Relaxed structures: R-3c Ti2O3(0001) on F-43m CdSe(111)A

3 cells of Ti2O3(0001) on 4 of CdSe(111)A, with [1-100] along [10-1]; the film is strained by −2.0% and −2.0% in the plane and +2.6% along its normal. The learned potential PET-MAD placed the film on the substrate, for up to three pairs of terminations. DFT then relaxed up to 6 Å on each side of the interface, with the rest of the substrate held and the rest of the film rigid, and the same atoms of each slab alone.

The interface (28 Cd, 54 O, 28 Se and 36 Ti atoms), relaxed in r2SCAN+rVV10:
146
Lattice="8.6421 0 0 -4.3211 7.4843 0 0 0 51.2" pbc="T T F"
Cd 6.511 1.247 6.862
Se -2.156 6.238 7.675
Se -0.074 2.449 7.904
Se 4.425 2.437 7.885
Se 2.169 6.333 7.883
Cd 2.185 3.738 8.573
Cd -2.152 3.948 8.87
Cd -4.14 7.378 8.871
Cd -0.165 7.38 8.863
Se 2.161 3.742 11.289
Se -2.161 3.747 11.49
Se -4.319 7.482 11.489
Se -0.003 7.481 11.485
Cd 2.161 1.247 12.305
Cd 6.482 1.247 12.305
Cd 0 4.989 12.305
Cd 4.321 4.989 12.305
Se 2.161 1.247 14.951
Se 6.482 1.247 14.951
Se 0 4.989 14.951
Se 4.321 4.989 14.951
Cd 0 2.495 15.833
Cd 4.321 2.495 15.833
Cd -2.16 6.237 15.833
Cd 2.16 6.237 15.833
Se 0 2.495 18.479
Se 4.321 2.495 18.479
Se -2.16 6.237 18.479
Se 2.16 6.237 18.479
Cd 0 0 19.361
Cd 4.321 0 19.361
Cd -2.16 3.742 19.361
Cd 2.161 3.742 19.361
Se 0 0 22.007
Se 4.321 0 22.007
Se -2.16 3.742 22.007
Se 2.161 3.742 22.007
Cd 2.161 1.247 22.889
Cd 6.482 1.247 22.889
Cd 0 4.989 22.889
Cd 4.321 4.989 22.889
Se 2.068 1.12 25.533
Se 6.404 1.409 25.523
Se 4.386 5.056 25.522
Se 0.141 4.971 25.615
Cd 4.118 2.564 26.207
Cd 2.275 6.399 26.334
Cd 0.004 2.442 26.523
Cd -2.026 6.144 26.562
Se 3.842 2.385 28.931
Se 2.794 6.805 28.924
Se -2.576 5.989 29.13
Se -0.036 2.328 29.169
Cd 6.243 3.391 29.235
Cd 0.106 7.297 29.272
Cd 1.244 4.69 29.627
Ti 7.622 0.542 31.15
Ti -1.096 5.618 31.269
Ti 3.257 3.004 31.354
O 1.818 2.141 32.031
O -2.483 4.525 31.962
O 3.207 4.713 32.003
O -3.924 7.248 31.964
O 1.885 7.152 32.006
O -1.032 7.3 31.983
O -1.114 2.178 32.072
O 4.749 2.207 32.077
O 0.398 4.731 32.088
Ti 0.363 3.006 33.044
Ti 4.769 5.514 32.982
Ti 4.761 0.504 33.074
Ti 1.819 0.449 33.219
Ti 1.825 5.574 33.237
Ti 6.128 3.05 33.258
O 3.314 1.299 34.331
O 0.433 1.416 34.322
O -1.009 3.781 34.333
O 1.743 3.836 34.308
O 4.71 3.936 34.327
O -2.576 6.286 34.331
O 3.342 6.288 34.296
O 6.073 1.341 34.356
O 0.414 6.412 34.363
Ti 7.594 0.521 35.332
Ti 3.246 3.011 35.32
Ti -1.051 5.506 35.352
Ti 0.384 3.011 35.642
Ti 4.691 5.5 35.649
Ti 4.693 0.52 35.666
O -1.064 2.093 36.661
O 1.896 2.224 36.661
O 4.622 2.227 36.663
O 3.257 4.588 36.661
O -2.425 4.719 36.661
O 0.301 4.721 36.663
O -1.064 7.082 36.661
O -4.02 7.216 36.663
O 1.896 7.214 36.661
Ti 1.819 0.516 37.694
Ti 6.14 3.011 37.694
Ti 1.819 5.506 37.694
Ti 7.578 0.517 37.988
Ti 3.257 3.011 37.988
Ti -1.064 5.506 37.988
O 0.454 1.304 39.014
O 3.181 1.306 39.019
O 6.138 1.438 39.019
O -1.14 3.801 39.019
O 4.775 3.799 39.014
O 1.817 3.933 39.019
O 0.454 6.294 39.014
O 3.181 6.296 39.019
O -2.504 6.427 39.019
Ti 4.699 0.515 40.071
Ti 0.378 3.01 40.071
Ti 4.699 5.505 40.071
Ti 1.816 0.516 40.329
Ti 6.137 3.01 40.329
Ti 1.816 5.505 40.329
O 4.67 2.133 41.375
O -1.008 2.181 41.374
O 1.788 2.228 41.378
O 0.349 4.628 41.375
O -2.533 4.722 41.378
O 3.313 4.676 41.374
O -3.972 7.122 41.375
O -1.008 7.171 41.374
O 1.788 7.217 41.378
Ti 7.582 0.515 42.504
Ti 3.261 3.01 42.504
Ti -1.06 5.505 42.504
Ti 4.694 0.513 42.623
Ti 0.373 3.008 42.623
Ti 4.694 5.503 42.623
O 0.32 1.331 43.715
O 6.174 1.304 43.71
O 3.266 1.402 43.707
O 1.853 3.799 43.71
O 4.641 3.826 43.715
O -1.055 3.897 43.707
O -2.468 6.293 43.71
O 0.32 6.32 43.715
O 3.266 6.392 43.707
Ti 1.814 0.512 44.291
Ti 6.135 3.007 44.291
Ti 1.814 5.502 44.291

The strained slab of R-3c Ti2O3(0001) alone (54 O and 36 Ti atoms), relaxed in r2SCAN+rVV10:
90
Lattice="8.6421 0 0 -4.3211 7.4843 0 0 0 25.92" pbc="T T F"
Ti 7.628 0.523 6.54
Ti 3.306 3.018 6.54
Ti -1.015 5.512 6.541
O 1.825 2.116 7.097
O 4.816 2.171 7.114
O -1.079 2.261 7.085
O -2.497 4.611 7.097
O 0.495 4.666 7.114
O 3.243 4.755 7.086
O 1.825 7.106 7.096
O -3.826 7.16 7.113
O -1.078 7.25 7.086
Ti 4.724 0.496 8.168
Ti 0.403 2.99 8.168
Ti 4.724 5.485 8.168
Ti 1.857 0.53 8.347
Ti 6.18 3.025 8.348
Ti 1.857 5.52 8.348
O 3.335 1.297 9.449
O 6.101 1.334 9.434
O -0.986 3.792 9.449
O 1.78 3.829 9.434
O -2.541 6.324 9.434
O 3.335 6.287 9.449
O 0.432 1.426 9.456
O 4.753 3.92 9.455
O 0.432 6.415 9.456
Ti 7.604 0.53 10.456
Ti 3.283 3.025 10.456
Ti -1.038 5.519 10.456
Ti 4.722 0.527 10.774
Ti 0.401 3.022 10.774
Ti 4.722 5.517 10.774
O -1.039 2.101 11.781
O 1.921 2.233 11.781
O 4.647 2.235 11.783
O 3.282 4.596 11.781
O -2.4 4.728 11.781
O 0.326 4.73 11.783
O -1.039 7.091 11.781
O -3.995 7.224 11.783
O 1.921 7.222 11.781
Ti 1.844 0.524 12.814
Ti 6.165 3.019 12.814
Ti 1.844 5.514 12.814
Ti 7.603 0.525 13.108
Ti 3.282 3.02 13.108
Ti -1.039 5.515 13.108
O 0.479 1.313 14.134
O 3.206 1.315 14.139
O 6.163 1.446 14.138
O -1.115 3.809 14.139
O 4.8 3.808 14.134
O 1.842 3.941 14.138
O 0.479 6.302 14.134
O 3.206 6.304 14.139
O -2.479 6.436 14.138
Ti 4.724 0.524 15.191
Ti 0.403 3.018 15.191
Ti 4.724 5.513 15.191
Ti 1.841 0.524 15.449
Ti 6.162 3.019 15.449
Ti 1.841 5.513 15.449
O 4.695 2.141 16.495
O -0.983 2.189 16.494
O 1.813 2.236 16.498
O 0.374 4.636 16.495
O -2.508 4.731 16.498
O 3.338 4.684 16.494
O -3.947 7.13 16.495
O -0.983 7.179 16.494
O 1.813 7.226 16.498
Ti 7.607 0.523 17.624
Ti 3.286 3.018 17.624
Ti -1.035 5.513 17.624
Ti 4.719 0.522 17.743
Ti 0.398 3.016 17.743
Ti 4.719 5.511 17.743
O 0.345 1.339 18.835
O 6.199 1.312 18.83
O 3.291 1.41 18.827
O 1.878 3.807 18.83
O 4.666 3.834 18.835
O -1.03 3.905 18.827
O -2.443 6.302 18.83
O 0.345 6.329 18.835
O 3.291 6.4 18.827
Ti 1.839 0.52 19.411
Ti 6.16 3.015 19.411
Ti 1.839 5.51 19.411

The interface (28 Cd, 54 O, 28 Se and 36 Ti atoms), relaxed in r2SCAN+rVV10:
146
Lattice="8.6421 0 0 -4.3211 7.4843 0 0 0 51.84" pbc="T T F"
Se 4.333 2.441 6.616
Se -2.095 6.274 6.62
Se 2.122 6.269 6.62
Cd 4.337 0.007 7.688
Cd 2.609 3.998 7.715
Cd 6.061 3.998 7.708
Cd 4.332 6.992 7.708
Se 0.007 0.017 10.299
Se 4.327 0.004 10.345
Se -2.147 3.741 10.301
Se 2.156 3.742 10.303
Cd 2.181 1.246 11.192
Cd 6.475 1.244 11.19
Cd 0.003 5.009 11.191
Cd 4.327 4.996 11.206
Se 2.161 1.247 13.841
Se 6.482 1.247 13.841
Se 0 4.989 13.841
Se 4.321 4.989 13.841
Cd 0 2.495 14.723
Cd 4.321 2.495 14.723
Cd -2.16 6.237 14.723
Cd 2.16 6.237 14.723
Se 0 2.495 17.369
Se 4.321 2.495 17.369
Se -2.16 6.237 17.369
Se 2.16 6.237 17.369
Cd 0 0 18.251
Cd 4.321 0 18.251
Cd -2.16 3.742 18.251
Cd 2.161 3.742 18.251
Se 0 0 20.897
Se 4.321 0 20.897
Se -2.16 3.742 20.897
Se 2.161 3.742 20.897
Cd 2.161 1.247 21.779
Cd 6.482 1.247 21.779
Cd 0 4.989 21.779
Cd 4.321 4.989 21.779
Se 2.161 1.247 24.425
Se 6.482 1.247 24.425
Se 0 4.989 24.425
Se 4.321 4.989 24.425
Cd 4.334 2.5 25.23
Cd -0.025 2.494 25.32
Cd -2.172 6.211 25.324
Cd 2.177 6.245 25.364
Se 4.794 2.775 27.799
Se -0.021 2.413 27.964
Se -2.261 6.301 27.967
Se 2.117 6.22 28.059
Cd 4.255 0.244 28.237
Cd 2.329 3.568 28.224
Cd -1.407 4.203 29.42
Cd 4.258 7.474 29.381
Se 2.648 1.541 30.213
Ti 3.392 6.971 32.192
Ti 3.278 1.902 32.349
Ti -1.018 4.416 32.278
O 6.163 0.264 32.877
O 3.394 5.239 32.864
O 0.47 5.311 32.906
O 0.469 0.339 33.004
O -0.94 2.714 32.961
O 4.807 2.834 32.962
O -2.493 5.26 32.97
O 3.375 0.201 33.069
O 1.807 2.756 33.079
Ti 6.197 1.91 33.959
Ti 1.936 4.461 33.95
Ti -2.436 6.912 34.02
Ti 4.71 4.418 34.14
Ti 0.507 6.925 34.142
Ti 0.422 1.928 34.217
O 6.185 3.511 35.247
O 1.839 1.026 35.301
O 4.841 1.107 35.268
O 7.586 1.161 35.272
O 0.517 3.627 35.258
O 3.275 3.654 35.289
O 1.865 6.007 35.253
O -1.02 6.139 35.262
O 4.842 6.075 35.262
Ti 3.331 1.918 36.275
Ti -1.012 4.421 36.259
Ti 3.33 6.907 36.278
Ti 6.197 1.924 36.588
Ti 1.894 4.414 36.592
Ti -2.428 6.914 36.591
O 0.369 0.214 37.599
O 6.283 0.212 37.596
O 3.328 0.347 37.597
O 1.962 2.707 37.596
O 4.69 2.709 37.599
O -0.993 2.841 37.597
O -2.359 5.202 37.596
O 0.369 5.203 37.599
O 3.328 5.336 37.597
Ti 0.448 1.92 38.63
Ti 4.769 4.415 38.63
Ti 0.448 6.91 38.63
Ti 3.327 1.918 38.924
Ti -0.994 4.413 38.924
Ti 3.327 6.908 38.924
O 4.766 1 39.954
O 1.81 1.132 39.954
O 7.725 1.132 39.95
O 0.445 3.495 39.954
O 3.404 3.627 39.95
O 6.131 3.627 39.954
O 4.766 5.989 39.954
O -0.917 6.122 39.95
O 1.81 6.122 39.954
Ti 6.21 1.919 41.007
Ti 1.889 4.414 41.007
Ti -2.432 6.909 41.007
Ti 0.447 1.918 41.265
Ti 4.768 4.412 41.265
Ti 0.447 6.907 41.265
O 0.474 0.208 42.311
O 3.272 0.255 42.314
O 6.235 0.304 42.31
O -1.05 2.749 42.314
O 4.795 2.703 42.311
O 1.914 2.799 42.31
O 0.474 5.198 42.311
O 3.272 5.244 42.314
O -2.407 5.294 42.31
Ti 3.33 1.921 43.44
Ti -0.991 4.416 43.44
Ti 3.33 6.91 43.44
Ti 6.209 1.914 43.559
Ti 1.888 4.409 43.559
Ti -2.433 6.904 43.559
O 1.944 1.096 44.646
O 4.725 1.121 44.643
O 0.404 3.616 44.643
O 6.265 3.591 44.646
O 1.944 6.086 44.646
O 4.725 6.111 44.643
O 7.635 1.029 44.651
O 3.314 3.524 44.651
O -1.007 6.019 44.651
Ti 0.45 1.914 45.227
Ti 4.771 4.409 45.227
Ti 0.449 6.904 45.227
